Relaxed crystal structures

CsGd2AgS4 (Cmcm), relaxed in r2SCAN+rVV10:
{"group": "Cmcm", "cell": {"a": 4.115, "b": 14.008, "c": 14.258}, "sites": [["Cs", "4c", 0, 0.1124, 0.25], ["Ag", "4c", 0, 0.8318, 0.25], ["Gd", "8f", 0, 0.3679, 0.063], ["S", "4a", 0, 0, 0], ["S", "4c", 0, 0.4303, 0.25], ["S", "8f", 0, 0.2582, 0.5986]]}

Cs2AgSbSe4 (Fddd), relaxed in r2SCAN+rVV10:
{"group": "Fddd", "origin": 2, "cell": {"a": 6.599, "b": 13.963, "c": 24.452}, "sites": [["Cs", "16g", 0.125, 0.125, 0.4412], ["Ag", "8a", 0.125, 0.125, 0.125], ["Sb", "8b", 0.125, 0.125, 0.625], ["Se", "32h", 0.0978, 0.2744, 0.9344]]}

Cs2AgSbSe4 (P-1), relaxed in r2SCAN+rVV10:
{"group": "P-1", "cell": {"a": 7.192, "b": 7.558, "c": 11.329, "alpha": 73.19, "beta": 75.28, "gamma": 70.82}, "sites": [["Cs", "2i", 0.2315, 0.2581, 0.1017], ["Cs", "2i", 0.2487, 0.0004, 0.7036], ["Ag", "2i", 0.1087, 0.5836, 0.5696], ["Sb", "2i", 0.3758, 0.6399, 0.2673], ["Se", "2i", 0.2284, 0.8808, 0.4], ["Se", "2i", 0.2393, 0.773, 0.0701], ["Se", "2i", 0.2509, 0.4407, 0.7774], ["Se", "2i", 0.2833, 0.3381, 0.3913]]}

Cs2AgNbTe4 (P-1), relaxed in r2SCAN+rVV10:
{"group": "P-1", "cell": {"a": 7.417, "b": 8.13, "c": 11.644, "alpha": 73.38, "beta": 76.9, "gamma": 71.4}, "sites": [["Cs", "2i", 0.2203, 0.2458, 0.0933], ["Cs", "2i", 0.2461, 0.0074, 0.7062], ["Ag", "2i", 0.1392, 0.5781, 0.5353], ["Nb", "2i", 0.3704, 0.6302, 0.2702], ["Te", "2i", 0.2526, 0.8755, 0.3963], ["Te", "2i", 0.242, 0.7574, 0.0628], ["Te", "2i", 0.2537, 0.4655, 0.7657], ["Te", "2i", 0.2708, 0.3349, 0.3893]]}

Cs2AgTaTe4 (P-1), relaxed in r2SCAN+rVV10:
{"group": "P-1", "cell": {"a": 7.427, "b": 8.143, "c": 11.645, "alpha": 73.27, "beta": 76.76, "gamma": 71.32}, "sites": [["Cs", "2i", 0.2195, 0.2458, 0.0937], ["Cs", "2i", 0.2463, 0.0082, 0.7059], ["Ag", "2i", 0.1382, 0.5773, 0.5356], ["Ta", "2i", 0.3707, 0.6301, 0.2705], ["Te", "2i", 0.2521, 0.875, 0.3959], ["Te", "2i", 0.2434, 0.757, 0.0634], ["Te", "2i", 0.2545, 0.4646, 0.7659], ["Te", "2i", 0.2718, 0.3352, 0.3883]]}

CsRbAgTaTe4 (P-1), relaxed in r2SCAN+rVV10:
{"group": "P-1", "cell": {"a": 7.466, "b": 8.093, "c": 11.526, "alpha": 72.28, "beta": 74.47, "gamma": 70.39}, "sites": [["Rb", "2i", 0.2306, 0.2488, 0.0986], ["Cs", "2i", 0.236, 0.0115, 0.7076], ["Ag", "2i", 0.1398, 0.5762, 0.5392], ["Ta", "2i", 0.3823, 0.6346, 0.2655], ["Te", "2i", 0.2576, 0.8778, 0.396], ["Te", "2i", 0.255, 0.7706, 0.0583], ["Te", "2i", 0.2395, 0.4646, 0.7758], ["Te", "2i", 0.276, 0.3382, 0.3845]]}

Cs2AgNbTe4 (C2), relaxed in r2SCAN+rVV10:
{"group": "C2", "cell": {"a": 8.2, "b": 13.312, "c": 6.388, "beta": 113.08}, "sites": [["Nb", "2a", 0, 0, 0], ["Ag", "2b", 0, 0.0033, 0.5], ["Cs", "2a", 0, 0.3635, 0], ["Cs", "2b", 0, 0.6402, 0.5], ["Te", "4c", 0.2054, 0.1168, 0.8754], ["Te", "4c", 0.2029, 0.8847, 0.3357]]}

Cs2AgNbTe4 (C2), relaxed in r2SCAN+rVV10:
{"group": "C2", "cell": {"a": 15.584, "b": 6.282, "c": 8.041, "beta": 127.37}, "sites": [["Nb", "2a", 0, 0, 0], ["Ag", "2a", 0, 0.5033, 0], ["Cs", "4c", 0.8291, 0.7625, 0.2858], ["Te", "4c", 0.9793, 0.2315, 0.2457], ["Te", "4c", 0.1771, 0.7701, 0.239]]}
